Relaxed crystal structures

MgAlSi (Pnma), relaxed in r2SCAN:
{"group": "Pnma", "cell": {"a": 6.54, "b": 3.984, "c": 8.038}, "sites": [["Mg", "4c", 0.0377, 0.75, 0.326], ["Al", "4c", 0.3595, 0.25, 0.4313], ["Si", "4c", 0.2415, 0.25, 0.121]]}

MgAlSi (Pnma), relaxed in PBEsol:
{"group": "Pnma", "cell": {"a": 6.546, "b": 4.005, "c": 8.018}, "sites": [["Mg", "4c", 0.0361, 0.75, 0.3266], ["Al", "4c", 0.3581, 0.25, 0.433], ["Si", "4c", 0.2409, 0.25, 0.1222]]}

Ti2CuAl5 (P4/mmm), relaxed in r2SCAN:
{"group": "P4/mmm", "cell": {"a": 3.937, "c": 7.707}, "sites": [["Ti", "1a", 0, 0, 0], ["Ti", "1b", 0, 0, 0.5], ["Cu", "1c", 0.5, 0.5, 0], ["Al", "1d", 0.5, 0.5, 0.5], ["Al", "4i", 0, 0.5, 0.2375]]}

LiTi2Al5 (P4/mmm), relaxed in r2SCAN:
{"group": "P4/mmm", "cell": {"a": 3.961, "c": 7.848}, "sites": [["Ti", "1a", 0, 0, 0], ["Ti", "1b", 0, 0, 0.5], ["Li", "1c", 0.5, 0.5, 0], ["Al", "1d", 0.5, 0.5, 0.5], ["Al", "4i", 0, 0.5, 0.2429]]}

LiTi2Al5 (I4/mmm), relaxed in r2SCAN:
{"group": "I4/mmm", "cell": {"a": 5.607, "c": 7.843}, "sites": [["Li", "2a", 0, 0, 0], ["Al", "2b", 0, 0, 0.5], ["Ti", "4c", 0, 0.5, 0], ["Al", "8f", 0.25, 0.25, 0.25]]}

LiTi2Al5 (P4/mmm), relaxed in r2SCAN:
{"group": "P4/mmm", "cell": {"a": 5.615, "c": 3.898}, "sites": [["Li", "1a", 0, 0, 0], ["Al", "1c", 0.5, 0.5, 0], ["Ti", "2f", 0, 0.5, 0], ["Al", "4k", 0.2459, 0.2459, 0.5]]}

Li3IrAl4 (R3m), relaxed in r2SCAN:
{"group": "R3m", "cell": {"a": 4.298, "c": 21.749}, "sites": [["Ir", "3a", 0, 0, 0], ["Li", "3a", 0, 0, 0.1236], ["Li", "3a", 0, 0, 0.2544], ["Al", "3a", 0, 0, 0.3732], ["Al", "3a", 0, 0, 0.504], ["Al", "3a", 0, 0, 0.6379], ["Li", "3a", 0, 0, 0.7581], ["Al", "3a", 0, 0, 0.8853]]}

Li5Ru2Al4 (R-3m), relaxed in r2SCAN:
{"group": "R-3m", "cell": {"a": 4.246, "c": 30.497}, "sites": [["Li", "3a", 0, 0, 0], ["Al", "6c", 0, 0, 0.083], ["Li", "6c", 0, 0, 0.1881], ["Ru", "6c", 0, 0, 0.2778], ["Al", "6c", 0, 0, 0.3618], ["Li", "6c", 0, 0, 0.4474]]}

Li3RhAl4 (R3m), relaxed in r2SCAN:
{"group": "R3m", "cell": {"a": 4.301, "c": 21.684}, "sites": [["Rh", "3a", 0, 0, 0], ["Li", "3a", 0, 0, 0.124], ["Li", "3a", 0, 0, 0.2543], ["Al", "3a", 0, 0, 0.3737], ["Al", "3a", 0, 0, 0.5042], ["Al", "3a", 0, 0, 0.6381], ["Li", "3a", 0, 0, 0.7589], ["Al", "3a", 0, 0, 0.8857]]}

Li3IrAl2 (P-3m1), relaxed in r2SCAN:
{"group": "P-3m1", "cell": {"a": 4.237, "c": 11.471}, "sites": [["Li", "1a", 0, 0, 0], ["Al", "2d", "1/3", "2/3", 0.0734], ["Ir", "2d", "2/3", "1/3", 0.1525], ["Al", "2c", 0, 0, 0.2196], ["Li", "2d", "1/3", "2/3", 0.3053], ["Li", "2d", "2/3", "1/3", 0.3878], ["Li", "1b", 0, 0, 0.5]]}

Li3IrAl2 (R3m), relaxed in r2SCAN:
{"group": "R3m", "cell": {"a": 4.236, "c": 37.016}, "sites": [["Li", "3a", 0, 0, 0], ["Al", "3a", 0, 0, 0.0672], ["Li", "3a", 0, 0, 0.1547], ["Li", "3a", 0, 0, 0.2419], ["Al", "3a", 0, 0, 0.311], ["Ir", "3a", 0, 0, 0.3809], ["Li", "3a", 0, 0, 0.4516], ["Li", "3a", 0, 0, 0.5429], ["Ir", "3a", 0, 0, 0.6175], ["Al", "3a", 0, 0, 0.6884], ["Li", "3a", 0, 0, 0.7593], ["Al", "3a", 0, 0, 0.9329]]}

Li3IrAl2 (P4/mmm), relaxed in r2SCAN:
{"group": "P4/mmm", "cell": {"a": 2.936, "c": 11.189}, "sites": [["Ir", "1a", 0, 0, 0], ["Al", "2h", 0.5, 0.5, 0.1384], ["Li", "2g", 0, 0, 0.3082], ["Li", "1d", 0.5, 0.5, 0.5]]}
